Relaxed structures from a DFT study of Cl at the Σ19 (331)[1-10] symmetric tilt grain boundary in fcc Cu

They can include metastable forms and reference structures, such as a clean host or a free molecule. Learned potentials proposed many of the starting structures, and made any amorphous part.

A periodic cell (ClCu223), relaxed in r2SCAN with the first 40 atoms held:
224
Lattice="10.1135 0 0 5.0567 11.0209 0 0 0 23.4153" pbc="T T T"
Cu 6.321 10.588 0.041
Cu 8.849 10.588 0.041
Cu 11.377 10.588 0.041
Cu 13.906 10.588 0.041
Cu 3.793 7.366 0.924
Cu 6.321 7.366 0.924
Cu 8.849 7.366 0.924
Cu 11.377 7.366 0.924
Cu 2.528 1.456 1.102
Cu 5.057 1.456 1.102
Cu 7.585 1.456 1.102
Cu 10.113 1.456 1.102
Cu 3.793 3.481 1.735
Cu 6.321 3.481 1.735
Cu 8.849 3.481 1.735
Cu 11.377 3.481 1.735
Cu 5.057 9.271 1.764
Cu 7.585 9.271 1.764
Cu 10.113 9.271 1.764
Cu 12.641 9.271 1.764
Cu 2.528 3.761 21.651
Cu 5.057 3.761 21.651
Cu 7.585 3.761 21.651
Cu 10.113 3.761 21.651
Cu 6.321 8.992 21.681
Cu 8.849 8.992 21.681
Cu 11.377 8.992 21.681
Cu 13.906 8.992 21.681
Cu 5.057 6.966 22.313
Cu 7.585 6.966 22.313
Cu 10.113 6.966 22.313
Cu 12.641 6.966 22.313
Cu 1.264 1.856 22.492
Cu 3.793 1.856 22.492
Cu 6.321 1.856 22.492
Cu 8.849 1.856 22.492
Cu 3.793 5.078 23.374
Cu 6.321 5.078 23.374
Cu 8.849 5.078 23.374
Cu 11.377 5.078 23.374
Cu 5.056 5.624 2.304
Cu 7.584 5.625 2.307
Cu 10.112 5.625 2.306
Cu 12.641 5.625 2.308
Cu 1.263 0.121 2.707
Cu 3.791 0.124 2.715
Cu 6.319 0.124 2.714
Cu 8.847 0.121 2.707
Cu 3.788 7.686 3.332
Cu 6.324 7.686 3.332
Cu 8.85 7.688 3.335
Cu 11.374 7.688 3.335
Cu 2.527 2.145 3.476
Cu 5.055 2.145 3.483
Cu 7.583 2.146 3.475
Cu 10.112 2.145 3.467
Cu 3.792 4.231 4.109
Cu 6.318 4.231 4.108
Cu 8.847 4.233 4.108
Cu 11.378 4.232 4.108
Cu 5.055 9.672 4.27
Cu 7.585 9.674 4.274
Cu 10.112 9.68 4.28
Cu 12.638 9.675 4.275
Cu 5.055 6.243 4.902
Cu 7.585 6.239 4.91
Cu 10.113 6.238 4.912
Cu 12.639 6.239 4.911
Cu 1.261 0.664 5.12
Cu 3.789 0.671 5.141
Cu 6.32 0.672 5.141
Cu 8.848 0.665 5.12
Cu 2.529 2.73 5.84
Cu 7.579 2.731 5.839
Cu 10.11 2.731 5.812
Cu 3.79 8.237 5.84
Cu 6.319 8.236 5.839
Cu 8.851 8.237 5.845
Cu 11.373 8.238 5.845
Cu 5.054 2.728 5.851
Cu 3.794 4.791 6.544
Cu 6.314 4.791 6.543
Cu 8.844 4.791 6.553
Cu 11.377 4.791 6.554
Cu 5.053 10.224 6.768
Cu 7.584 10.234 6.77
Cu 10.11 10.242 6.78
Cu 12.637 10.235 6.769
Cu 5.054 6.799 7.409
Cu 7.581 6.805 7.402
Cu 10.112 6.803 7.417
Cu 12.642 6.805 7.403
Cu 1.259 1.218 7.528
Cu 8.848 1.22 7.532
Cu 3.79 1.227 7.585
Cu 6.316 1.228 7.585
Cu 2.531 3.327 8.209
Cu 5.053 3.324 8.211
Cu 7.576 3.327 8.208
Cu 10.11 3.314 8.15
Cu 6.321 8.787 8.356
Cu 8.848 8.802 8.358
Cu 11.375 8.803 8.358
Cu 13.901 8.788 8.356
Cu 3.788 5.342 8.977
Cu 6.319 5.342 8.976
Cu 8.849 5.344 8.98
Cu 11.372 5.344 8.98
Cu 5.052 10.809 9.379
Cu 7.597 10.812 9.378
Cu 10.111 10.85 9.398
Cu 12.623 10.815 9.38
Cu 1.347 1.862 9.852
Cu 8.758 1.867 9.86
Cu 5.051 7.224 9.913
Cu 7.583 7.221 9.904
Cu 10.109 7.229 9.911
Cu 12.634 7.221 9.905
Cu 3.808 1.988 9.952
Cu 6.298 1.99 9.954
Cu 2.574 4.035 10.618
Cu 5.051 4.025 10.616
Cu 7.53 4.038 10.615
Cl 10.124 3.524 10.846
Cu 6.319 9.096 10.8
Cu 8.845 9.108 10.8
Cu 11.369 9.109 10.799
Cu 13.895 9.097 10.8
Cu 3.789 0.411 11.741
Cu 6.331 0.41 11.742
Cu 3.79 5.951 11.665
Cu 6.308 5.952 11.665
Cu 8.812 6.051 11.685
Cu 11.4 6.052 11.686
Cu 1.268 0.38 11.761
Cu 8.854 0.38 11.765
Cu 3.811 3.705 12.675
Cu 6.306 3.704 12.672
Cu 8.79 3.8 12.754
Cu 11.442 3.803 12.764
Cu 7.591 9.55 12.821
Cu 12.634 9.549 12.821
Cu 5.056 9.551 12.816
Cu 10.112 9.571 12.819
Cu 2.525 1.774 13.449
Cu 7.594 1.775 13.446
Cu 5.059 1.761 13.452
Cu 10.116 1.794 13.497
Cu 3.794 7.546 13.457
Cu 6.32 7.546 13.457
Cu 8.859 7.558 13.501
Cu 11.369 7.558 13.504
Cu 2.543 5.443 14.092
Cu 5.059 5.419 14.067
Cu 7.572 5.442 14.087
Cu 10.113 5.449 14.103
Cu 6.321 10.913 14.41
Cu 8.847 10.911 14.419
Cu 11.383 10.911 14.418
Cu 13.909 10.912 14.409
Cu 3.794 3.324 15.066
Cu 6.322 3.325 15.062
Cu 8.852 3.328 15.092
Cu 11.377 3.326 15.097
Cu 5.059 8.889 15.2
Cu 7.581 8.889 15.207
Cu 10.115 8.897 15.219
Cu 12.65 8.889 15.208
Cu 3.796 6.805 15.853
Cu 6.321 6.805 15.852
Cu 8.847 6.812 15.878
Cu 11.382 6.813 15.88
Cu 2.529 1.332 15.993
Cu 5.058 1.333 15.987
Cu 7.587 1.332 15.991
Cu 10.115 1.325 16.007
Cu 5.058 4.775 16.637
Cu 7.582 4.778 16.65
Cu 2.535 4.777 16.652
Cu 10.115 4.783 16.659
Cu 6.323 10.344 16.856
Cu 8.849 10.347 16.863
Cu 11.379 10.347 16.862
Cu 13.906 10.344 16.855
Cu 3.793 2.759 17.566
Cu 6.322 2.759 17.564
Cu 8.85 2.761 17.572
Cu 11.379 2.761 17.573
Cu 5.057 8.285 17.572
Cu 7.583 8.29 17.582
Cu 10.113 8.29 17.588
Cu 12.644 8.291 17.583
Cu 3.795 6.218 18.283
Cu 6.32 6.219 18.283
Cu 8.848 6.218 18.292
Cu 11.379 6.217 18.293
Cu 2.528 0.757 18.504
Cu 5.057 0.76 18.5
Cu 7.587 0.757 18.503
Cu 10.114 0.754 18.506
Cu 2.53 4.189 19.139
Cu 5.057 4.191 19.132
Cu 7.585 4.19 19.139
Cu 10.114 4.19 19.143
Cu 6.319 9.767 19.306
Cu 8.848 9.769 19.31
Cu 11.377 9.77 19.31
Cu 13.906 9.767 19.306
Cu 5.055 7.675 19.938
Cu 7.583 7.674 19.941
Cu 10.112 7.675 19.944
Cu 12.641 7.674 19.941
Cu 1.265 2.193 20.079
Cu 3.794 2.195 20.079
Cu 6.322 2.194 20.079
Cu 8.85 2.193 20.079
Cu 3.793 5.643 20.702
Cu 6.319 5.643 20.702
Cu 8.848 5.643 20.706
Cu 11.378 5.643 20.706
Cu 2.527 0.123 21.108
Cu 5.056 0.123 21.108
Cu 7.586 0.122 21.109
Cu 10.113 0.122 21.111

A periodic cell (ClCu223), relaxed in r2SCAN with the first 40 atoms held:
224
Lattice="10.1135 0 0 5.0567 11.0209 0 0 0 23.4153" pbc="T T T"
Cu 6.321 10.588 0.041
Cu 8.849 10.588 0.041
Cu 11.377 10.588 0.041
Cu 13.906 10.588 0.041
Cu 3.793 7.366 0.924
Cu 6.321 7.366 0.924
Cu 8.849 7.366 0.924
Cu 11.377 7.366 0.924
Cu 2.528 1.456 1.102
Cu 5.057 1.456 1.102
Cu 7.585 1.456 1.102
Cu 10.113 1.456 1.102
Cu 3.793 3.481 1.735
Cu 6.321 3.481 1.735
Cu 8.849 3.481 1.735
Cu 11.377 3.481 1.735
Cu 5.057 9.271 1.764
Cu 7.585 9.271 1.764
Cu 10.113 9.271 1.764
Cu 12.641 9.271 1.764
Cu 2.528 3.761 21.651
Cu 5.057 3.761 21.651
Cu 7.585 3.761 21.651
Cu 10.113 3.761 21.651
Cu 6.321 8.992 21.681
Cu 8.849 8.992 21.681
Cu 11.377 8.992 21.681
Cu 13.906 8.992 21.681
Cu 5.057 6.966 22.313
Cu 7.585 6.966 22.313
Cu 10.113 6.966 22.313
Cu 12.641 6.966 22.313
Cu 1.264 1.856 22.492
Cu 3.793 1.856 22.492
Cu 6.321 1.856 22.492
Cu 8.849 1.856 22.492
Cu 3.793 5.078 23.374
Cu 6.321 5.078 23.374
Cu 8.849 5.078 23.374
Cu 11.377 5.078 23.374
Cu 5.056 5.626 2.306
Cu 7.585 5.627 2.307
Cu 10.113 5.628 2.302
Cu 12.642 5.627 2.309
Cu 1.262 0.127 2.716
Cu 3.79 0.126 2.71
Cu 6.32 0.125 2.712
Cu 8.849 0.126 2.716
Cu 3.794 7.695 3.333
Cu 6.317 7.696 3.333
Cu 8.846 7.694 3.333
Cu 11.376 7.694 3.332
Cu 2.526 2.145 3.479
Cu 5.056 2.148 3.478
Cu 7.585 2.143 3.48
Cu 10.112 2.146 3.485
Cu 3.79 4.233 4.105
Cu 6.322 4.233 4.107
Cu 8.851 4.234 4.104
Cu 11.372 4.234 4.103
Cu 5.055 9.69 4.281
Cu 7.579 9.686 4.278
Cu 10.111 9.676 4.26
Cu 12.643 9.684 4.279
Cu 5.055 6.246 4.904
Cu 7.583 6.248 4.9
Cu 10.112 6.248 4.9
Cu 12.64 6.248 4.899
Cu 3.791 0.669 5.131
Cu 6.319 0.668 5.133
Cu 1.264 0.673 5.152
Cu 8.846 0.672 5.154
Cu 2.515 2.744 5.834
Cu 5.055 2.737 5.841
Cu 7.594 2.745 5.834
Cu 3.793 8.255 5.843
Cu 6.315 8.256 5.843
Cu 8.842 8.252 5.841
Cu 11.38 8.252 5.842
Cu 10.111 2.722 5.859
Cu 3.793 4.79 6.537
Cu 6.315 4.791 6.537
Cu 8.848 4.791 6.533
Cu 11.372 4.791 6.533
Cu 10.11 10.224 6.748
Cu 5.053 10.248 6.788
Cu 7.592 10.245 6.803
Cu 12.627 10.245 6.805
Cu 5.054 6.82 7.404
Cu 7.571 6.799 7.382
Cu 10.111 6.814 7.383
Cu 12.65 6.799 7.382
Cu 3.764 1.275 7.517
Cu 6.345 1.275 7.52
Cu 1.261 1.23 7.614
Cu 8.847 1.231 7.614
Cu 2.52 3.321 8.214
Cu 5.054 3.317 8.224
Cu 7.587 3.323 8.213
Cu 10.11 3.324 8.218
Cu 6.314 8.805 8.372
Cu 8.827 8.758 8.376
Cu 11.393 8.758 8.377
Cu 13.907 8.805 8.372
Cu 3.795 5.338 8.944
Cu 6.312 5.338 8.944
Cu 8.846 5.343 8.931
Cu 11.374 5.343 8.931
Cu 7.512 10.841 9.407
Cu 12.707 10.839 9.408
Cu 5.052 10.871 9.437
Cl 5.056 0.18 9.792
Cu 5.052 7.206 9.922
Cu 7.555 7.185 9.891
Cu 10.108 7.192 9.875
Cu 12.662 7.186 9.887
Cu 1.237 2.034 9.999
Cu 8.865 2.034 9.999
Cu 6.415 2.108 10.048
Cu 3.688 2.107 10.05
Cu 2.502 4.114 10.607
Cu 5.053 4.095 10.604
Cu 7.603 4.114 10.607
Cu 10.109 4.096 10.6
Cu 6.316 9.092 10.814
Cu 13.897 9.092 10.814
Cu 8.811 8.914 10.934
Cu 11.405 8.91 10.937
Cu 3.787 5.962 11.688
Cu 6.314 5.962 11.69
Cu 8.845 5.986 11.676
Cu 11.37 5.987 11.673
Cu 1.255 0.404 11.751
Cu 8.863 0.405 11.752
Cu 3.722 0.395 11.874
Cu 6.395 0.396 11.875
Cu 3.79 3.649 12.617
Cu 6.326 3.647 12.617
Cu 8.858 3.683 12.634
Cu 11.37 3.686 12.634
Cu 5.056 9.553 12.831
Cu 7.554 9.548 12.858
Cu 12.671 9.55 12.859
Cu 10.112 9.561 12.868
Cu 2.51 1.773 13.488
Cu 5.057 1.76 13.496
Cu 7.605 1.772 13.492
Cu 10.115 1.762 13.464
Cu 3.799 7.53 13.478
Cu 6.316 7.529 13.48
Cu 8.847 7.544 13.476
Cu 11.381 7.544 13.475
Cu 2.53 5.389 14.031
Cu 5.057 5.375 14.027
Cu 7.584 5.388 14.031
Cu 10.114 5.403 14.039
Cu 6.313 10.903 14.444
Cu 8.843 10.901 14.447
Cu 11.384 10.902 14.448
Cu 13.917 10.903 14.446
Cu 3.792 3.326 15.051
Cu 6.323 3.326 15.052
Cu 8.852 3.328 15.053
Cu 11.376 3.329 15.052
Cu 5.059 8.871 15.212
Cu 7.584 8.87 15.222
Cu 10.116 8.87 15.23
Cu 12.647 8.87 15.222
Cu 3.796 6.772 15.842
Cu 6.32 6.772 15.842
Cu 8.848 6.777 15.842
Cu 11.381 6.777 15.842
Cu 2.526 1.335 16.005
Cu 5.057 1.333 16.009
Cu 7.588 1.334 16.006
Cu 10.114 1.339 16.001
Cu 2.529 4.761 16.636
Cu 5.057 4.758 16.637
Cu 7.586 4.761 16.637
Cu 10.114 4.762 16.635
Cu 6.32 10.336 16.869
Cu 8.848 10.337 16.87
Cu 11.379 10.337 16.87
Cu 13.908 10.336 16.871
Cu 3.792 2.759 17.572
Cu 6.321 2.758 17.572
Cu 8.85 2.76 17.571
Cu 11.378 2.761 17.571
Cu 5.057 8.27 17.573
Cu 7.585 8.269 17.579
Cu 10.114 8.269 17.584
Cu 12.644 8.269 17.578
Cu 3.792 6.205 18.277
Cu 6.32 6.205 18.277
Cu 8.849 6.204 18.277
Cu 11.377 6.204 18.277
Cu 2.527 0.755 18.509
Cu 5.056 0.754 18.51
Cu 7.585 0.755 18.507
Cu 10.113 0.756 18.504
Cu 2.528 4.188 19.137
Cu 5.056 4.188 19.137
Cu 7.584 4.188 19.137
Cu 10.113 4.189 19.137
Cu 6.321 9.76 19.309
Cu 8.849 9.76 19.307
Cu 11.378 9.76 19.307
Cu 13.907 9.76 19.309
Cu 5.055 7.668 19.936
Cu 7.585 7.667 19.939
Cu 10.112 7.666 19.941
Cu 12.64 7.667 19.938
Cu 1.262 2.194 20.081
Cu 3.791 2.194 20.082
Cu 6.321 2.194 20.082
Cu 8.849 2.194 20.08
Cu 3.791 5.641 20.703
Cu 6.32 5.641 20.702
Cu 8.848 5.641 20.703
Cu 11.377 5.641 20.703
Cu 2.529 0.121 21.108
Cu 5.057 0.121 21.109
Cu 7.586 0.122 21.107
Cu 10.113 0.122 21.105

A periodic cell (ClCu223), relaxed in r2SCAN with the first 40 atoms held:
224
Lattice="10.1135 0 0 5.0567 11.0209 0 0 0 23.4153" pbc="T T T"
Cu 6.321 10.588 0.041
Cu 8.849 10.588 0.041
Cu 11.377 10.588 0.041
Cu 13.906 10.588 0.041
Cu 3.793 7.366 0.924
Cu 6.321 7.366 0.924
Cu 8.849 7.366 0.924
Cu 11.377 7.366 0.924
Cu 2.528 1.456 1.102
Cu 5.057 1.456 1.102
Cu 7.585 1.456 1.102
Cu 10.113 1.456 1.102
Cu 3.793 3.481 1.735
Cu 6.321 3.481 1.735
Cu 8.849 3.481 1.735
Cu 11.377 3.481 1.735
Cu 5.057 9.271 1.764
Cu 7.585 9.271 1.764
Cu 10.113 9.271 1.764
Cu 12.641 9.271 1.764
Cu 2.528 3.761 21.651
Cu 5.057 3.761 21.651
Cu 7.585 3.761 21.651
Cu 10.113 3.761 21.651
Cu 6.321 8.992 21.681
Cu 8.849 8.992 21.681
Cu 11.377 8.992 21.681
Cu 13.906 8.992 21.681
Cu 5.057 6.966 22.313
Cu 7.585 6.966 22.313
Cu 10.113 6.966 22.313
Cu 12.641 6.966 22.313
Cu 1.264 1.856 22.492
Cu 3.793 1.856 22.492
Cu 6.321 1.856 22.492
Cu 8.849 1.856 22.492
Cu 3.793 5.078 23.374
Cu 6.321 5.078 23.374
Cu 8.849 5.078 23.374
Cu 11.377 5.078 23.374
Cu 5.056 5.628 2.313
Cu 7.583 5.629 2.311
Cu 10.111 5.632 2.306
Cu 12.642 5.631 2.307
Cu 1.263 0.127 2.712
Cu 3.792 0.129 2.711
Cu 6.32 0.13 2.713
Cu 8.848 0.129 2.712
Cu 3.792 7.695 3.336
Cu 6.318 7.698 3.338
Cu 8.844 7.695 3.335
Cu 11.375 7.699 3.334
Cu 2.527 2.15 3.48
Cu 10.112 2.15 3.481
Cu 5.057 2.152 3.483
Cu 7.584 2.153 3.483
Cu 3.794 4.24 4.111
Cu 6.319 4.242 4.12
Cu 8.844 4.242 4.109
Cu 11.375 4.241 4.087
Cu 5.056 9.692 4.277
Cu 7.581 9.691 4.276
Cu 10.11 9.691 4.273
Cu 12.641 9.692 4.273
Cu 5.058 6.254 4.92
Cu 7.58 6.255 4.919
Cu 10.109 6.254 4.907
Cu 12.643 6.253 4.91
Cu 1.263 0.682 5.14
Cu 3.79 0.684 5.139
Cu 6.319 0.679 5.141
Cu 8.847 0.684 5.14
Cu 2.53 2.741 5.846
Cu 10.105 2.741 5.846
Cu 3.804 8.271 5.839
Cu 8.834 8.27 5.837
Cu 11.377 8.267 5.841
Cu 5.058 2.743 5.851
Cu 7.576 2.743 5.852
Cu 6.319 8.259 5.852
Cu 11.375 4.777 6.485
Cu 3.799 4.802 6.557
Cu 6.316 4.81 6.566
Cu 8.835 4.802 6.555
Cu 5.056 10.259 6.784
Cu 7.581 10.258 6.785
Cu 10.111 10.255 6.78
Cu 12.639 10.255 6.778
Cu 5.063 6.833 7.431
Cu 7.574 6.833 7.43
Cu 10.063 6.87 7.366
Cu 12.689 6.87 7.371
Cu 1.259 1.246 7.583
Cu 3.8 1.231 7.58
Cu 6.318 1.249 7.585
Cu 8.832 1.23 7.581
Cu 2.555 3.286 8.211
Cu 5.058 3.338 8.225
Cu 7.575 3.339 8.226
Cu 10.076 3.285 8.211
Cu 6.32 8.827 8.375
Cu 8.851 8.821 8.378
Cu 13.903 8.824 8.377
Cu 11.377 8.851 8.377
Cu 3.855 5.366 9.01
Cu 6.318 5.372 9.012
Cu 8.778 5.368 9.009
Cl 11.368 5.547 8.965
Cu 5.054 10.888 9.387
Cu 7.58 10.887 9.386
Cu 10.107 10.899 9.392
Cu 12.64 10.9 9.393
Cu 1.258 1.997 9.968
Cu 3.788 2 9.962
Cu 6.316 2.002 9.969
Cu 8.843 2.001 9.965
Cu 5.059 7.266 9.971
Cu 7.573 7.267 9.972
Cu 10.067 7.299 10.042
Cu 12.679 7.298 10.037
Cu 2.545 3.994 10.636
Cu 5.057 4.013 10.623
Cu 7.576 4.014 10.623
Cu 10.091 3.998 10.634
Cu 6.313 9.182 10.791
Cu 8.83 9.196 10.79
Cu 11.372 9.2 10.788
Cu 13.912 9.194 10.792
Cu 3.796 5.904 11.691
Cu 6.314 5.915 11.677
Cu 8.831 5.904 11.691
Cu 1.268 0.432 11.773
Cu 3.797 0.438 11.77
Cu 6.324 0.442 11.771
Cu 8.852 0.437 11.771
Cu 11.371 5.92 11.819
Cu 11.378 3.63 12.649
Cu 3.793 3.646 12.664
Cu 6.322 3.643 12.655
Cu 8.851 3.644 12.661
Cu 5.056 9.555 12.824
Cu 7.584 9.555 12.823
Cu 10.11 9.561 12.82
Cu 12.643 9.561 12.822
Cu 6.321 7.526 13.442
Cu 8.853 7.526 13.45
Cu 2.531 1.737 13.5
Cu 5.056 1.744 13.496
Cu 7.589 1.743 13.495
Cu 10.115 1.736 13.501
Cu 3.789 7.526 13.451
Cu 11.378 7.558 13.496
Cu 5.06 5.381 14.044
Cu 7.583 5.381 14.041
Cu 2.531 5.378 14.06
Cu 10.111 5.378 14.06
Cu 6.322 10.878 14.441
Cu 8.85 10.879 14.441
Cu 11.378 10.881 14.437
Cu 13.908 10.879 14.441
Cu 3.793 3.31 15.07
Cu 6.323 3.311 15.069
Cu 8.852 3.309 15.068
Cu 11.38 3.308 15.065
Cu 5.061 8.853 15.199
Cu 7.585 8.853 15.199
Cu 10.11 8.863 15.21
Cu 12.648 8.863 15.21
Cu 3.793 6.77 15.835
Cu 6.322 6.769 15.833
Cu 8.85 6.771 15.835
Cu 11.379 6.772 15.85
Cu 2.529 1.314 16.01
Cu 5.057 1.314 16.006
Cu 7.586 1.314 16.006
Cu 10.115 1.314 16.011
Cu 2.529 4.755 16.642
Cu 5.059 4.756 16.641
Cu 7.587 4.756 16.64
Cu 10.115 4.754 16.643
Cu 6.321 10.32 16.866
Cu 8.847 10.32 16.867
Cu 11.377 10.322 16.868
Cu 13.908 10.32 16.868
Cu 1.266 2.75 17.573
Cu 3.794 2.75 17.571
Cu 6.322 2.748 17.573
Cu 8.85 2.749 17.572
Cu 5.057 8.261 17.569
Cu 7.585 8.26 17.569
Cu 10.112 8.262 17.574
Cu 12.642 8.262 17.574
Cu 3.792 6.2 18.276
Cu 6.32 6.2 18.276
Cu 8.849 6.2 18.277
Cu 11.377 6.2 18.282
Cu 2.527 0.745 18.508
Cu 5.056 0.745 18.505
Cu 7.585 0.745 18.505
Cu 10.113 0.745 18.508
Cu 2.529 4.183 19.139
Cu 5.058 4.183 19.139
Cu 7.585 4.182 19.139
Cu 10.113 4.182 19.139
Cu 6.32 9.753 19.306
Cu 8.848 9.754 19.307
Cu 11.377 9.754 19.307
Cu 13.905 9.754 19.306
Cu 5.056 7.665 19.935
Cu 7.584 7.665 19.935
Cu 10.112 7.665 19.938
Cu 12.641 7.665 19.938
Cu 1.263 2.189 20.081
Cu 3.792 2.189 20.079
Cu 6.32 2.187 20.081
Cu 8.848 2.188 20.08
Cu 3.793 5.64 20.702
Cu 6.321 5.641 20.702
Cu 8.849 5.64 20.703
Cu 11.377 5.639 20.703
Cu 2.528 0.119 21.107
Cu 5.057 0.119 21.106
Cu 7.584 0.12 21.105
Cu 10.113 0.12 21.107

A periodic cell (ClCu224), relaxed in r2SCAN with the first 40 atoms held:
225
Lattice="10.1135 0 0 5.0567 11.0209 0 0 0 23.4153" pbc="T T T"
Cu 6.321 10.588 0.041
Cu 8.849 10.588 0.041
Cu 11.377 10.588 0.041
Cu 13.906 10.588 0.041
Cu 3.793 7.366 0.924
Cu 6.321 7.366 0.924
Cu 8.849 7.366 0.924
Cu 11.377 7.366 0.924
Cu 2.528 1.456 1.102
Cu 5.057 1.456 1.102
Cu 7.585 1.456 1.102
Cu 10.113 1.456 1.102
Cu 3.793 3.481 1.735
Cu 6.321 3.481 1.735
Cu 8.849 3.481 1.735
Cu 11.377 3.481 1.735
Cu 5.057 9.271 1.764
Cu 7.585 9.271 1.764
Cu 10.113 9.271 1.764
Cu 12.641 9.271 1.764
Cu 2.528 3.761 21.651
Cu 5.057 3.761 21.651
Cu 7.585 3.761 21.651
Cu 10.113 3.761 21.651
Cu 6.321 8.992 21.681
Cu 8.849 8.992 21.681
Cu 11.377 8.992 21.681
Cu 13.906 8.992 21.681
Cu 5.057 6.966 22.313
Cu 7.585 6.966 22.313
Cu 10.113 6.966 22.313
Cu 12.641 6.966 22.313
Cu 1.264 1.856 22.492
Cu 3.793 1.856 22.492
Cu 6.321 1.856 22.492
Cu 8.849 1.856 22.492
Cu 3.793 5.078 23.374
Cu 6.321 5.078 23.374
Cu 8.849 5.078 23.374
Cu 11.377 5.078 23.374
Cu 5.057 5.628 2.306
Cu 7.583 5.63 2.305
Cu 10.112 5.631 2.296
Cu 12.642 5.63 2.297
Cu 1.263 0.127 2.692
Cu 3.792 0.131 2.701
Cu 6.32 0.133 2.702
Cu 8.849 0.131 2.701
Cu 3.796 7.698 3.326
Cu 6.32 7.694 3.333
Cu 8.843 7.698 3.324
Cu 11.377 7.701 3.319
Cu 2.528 2.155 3.459
Cu 5.057 2.161 3.473
Cu 7.585 2.161 3.472
Cu 10.112 2.156 3.458
Cu 3.796 4.245 4.096
Cu 6.32 4.247 4.116
Cu 8.845 4.246 4.094
Cu 11.377 4.243 4.075
Cu 5.058 9.693 4.258
Cu 7.582 9.694 4.257
Cu 10.11 9.7 4.256
Cu 12.644 9.699 4.257
Cu 5.059 6.255 4.912
Cu 7.582 6.256 4.911
Cu 10.11 6.255 4.877
Cu 12.645 6.254 4.879
Cu 1.263 0.691 5.091
Cu 3.79 0.702 5.112
Cu 6.321 0.705 5.114
Cu 8.852 0.701 5.112
Cu 2.532 2.756 5.805
Cu 5.059 2.756 5.843
Cu 7.582 2.756 5.842
Cu 10.108 2.756 5.806
Cu 3.799 8.264 5.817
Cu 6.32 8.26 5.834
Cu 8.841 8.264 5.815
Cu 11.377 8.268 5.8
Cu 3.802 4.809 6.531
Cu 8.837 4.809 6.529
Cu 11.376 4.801 6.481
Cu 6.32 4.81 6.572
Cu 5.062 10.273 6.734
Cu 7.578 10.272 6.732
Cu 10.108 10.29 6.725
Cu 12.647 10.29 6.724
Cu 10.107 6.823 7.336
Cu 12.648 6.823 7.34
Cu 5.064 6.831 7.414
Cu 7.578 6.83 7.411
Cu 1.264 1.265 7.485
Cu 3.783 1.268 7.552
Cu 6.32 1.269 7.559
Cu 8.857 1.268 7.551
Cu 5.058 3.336 8.227
Cu 7.582 3.335 8.226
Cu 2.535 3.351 8.16
Cu 10.105 3.35 8.16
Cu 6.321 8.828 8.335
Cu 8.831 8.865 8.294
Cu 11.379 8.861 8.262
Cu 13.924 8.865 8.298
Cu 11.377 5.365 8.861
Cu 3.812 5.361 8.958
Cu 6.32 5.351 9.011
Cu 8.829 5.36 8.956
Cu 5.066 10.886 9.317
Cu 7.575 10.884 9.318
Cu 10.097 10.928 9.315
Cu 12.657 10.928 9.314
Cu 10.028 7.322 9.713
Cu 12.723 7.322 9.721
Cu 1.262 1.961 9.798
Cu 8.859 1.994 9.949
Cu 5.061 7.259 9.93
Cu 7.576 7.258 9.926
Cu 3.776 1.995 9.951
Cu 6.318 2.014 9.98
Cu 2.534 4.056 10.512
Cu 10.104 4.055 10.513
Cu 5.033 4.012 10.638
Cu 7.606 4.013 10.637
Cu 8.823 9.221 10.726
Cu 13.926 9.223 10.729
Cu 11.375 9.337 10.656
Cu 6.318 9.148 10.761
Cl 11.368 7.022 11.535
Cu 1.272 0.351 11.713
Cu 3.841 5.914 11.675
Cu 6.318 5.928 11.651
Cu 8.793 5.912 11.675
Cu 3.81 0.42 11.765
Cu 6.33 0.449 11.8
Cu 8.848 0.424 11.767
Cu 1.266 2.714 12.029
Cu 11.379 4.943 12.463
Cu 6.326 3.636 12.639
Cu 3.623 3.667 12.676
Cu 9.027 3.665 12.678
Cu 5.048 9.507 12.807
Cu 7.601 9.506 12.806
Cu 10.115 9.514 12.81
Cu 12.648 9.515 12.812
Cu 5.051 1.764 13.487
Cu 7.601 1.764 13.49
Cu 3.835 7.491 13.548
Cu 6.324 7.498 13.458
Cu 8.814 7.491 13.547
Cu 2.584 1.633 13.584
Cu 10.068 1.633 13.587
Cu 11.382 7.442 13.733
Cu 5.074 5.342 14.033
Cu 7.576 5.342 14.03
Cu 2.634 5.387 14.339
Cu 10.016 5.388 14.341
Cu 6.326 10.816 14.449
Cu 11.382 10.87 14.412
Cu 8.881 10.822 14.454
Cu 13.884 10.822 14.457
Cu 11.381 3.329 14.912
Cu 3.805 3.275 15.097
Cu 6.325 3.301 15.066
Cu 8.844 3.273 15.098
Cu 5.074 8.845 15.229
Cu 7.576 8.845 15.228
Cu 10.11 8.852 15.247
Cu 12.653 8.852 15.249
Cu 6.325 6.749 15.839
Cu 3.821 6.795 15.941
Cu 8.828 6.796 15.94
Cu 2.525 1.297 16.021
Cu 5.063 1.294 16
Cu 7.584 1.293 16.003
Cu 10.124 1.297 16.024
Cu 11.381 6.767 16.012
Cu 5.055 4.742 16.649
Cu 7.593 4.741 16.648
Cu 2.527 4.705 16.712
Cu 10.122 4.704 16.713
Cu 6.324 10.318 16.889
Cu 8.848 10.315 16.885
Cu 11.38 10.318 16.873
Cu 13.912 10.314 16.887
Cu 1.267 2.724 17.574
Cu 3.801 2.72 17.59
Cu 6.323 2.735 17.569
Cu 8.845 2.719 17.59
Cu 5.065 8.263 17.599
Cu 7.581 8.264 17.598
Cu 10.113 8.275 17.625
Cu 12.648 8.274 17.626
Cu 3.792 6.188 18.316
Cu 6.323 6.191 18.28
Cu 8.855 6.187 18.315
Cu 11.38 6.185 18.352
Cu 2.53 0.736 18.522
Cu 5.06 0.735 18.512
Cu 7.583 0.735 18.514
Cu 10.114 0.736 18.523
Cu 5.059 4.171 19.142
Cu 7.585 4.171 19.142
Cu 2.53 4.157 19.163
Cu 10.114 4.156 19.164
Cu 6.322 9.751 19.322
Cu 8.847 9.755 19.326
Cu 11.378 9.757 19.324
Cu 13.909 9.755 19.327
Cu 5.058 7.659 19.947
Cu 7.584 7.659 19.948
Cu 10.112 7.664 19.963
Cu 12.643 7.664 19.962
Cu 1.265 2.174 20.089
Cu 3.798 2.178 20.09
Cu 6.321 2.182 20.083
Cu 8.845 2.176 20.091
Cu 3.793 5.633 20.715
Cu 6.321 5.635 20.704
Cu 8.848 5.633 20.715
Cu 11.377 5.63 20.729
Cu 2.528 0.118 21.118
Cu 5.057 0.118 21.116
Cu 7.585 0.118 21.118
Cu 10.114 0.118 21.118
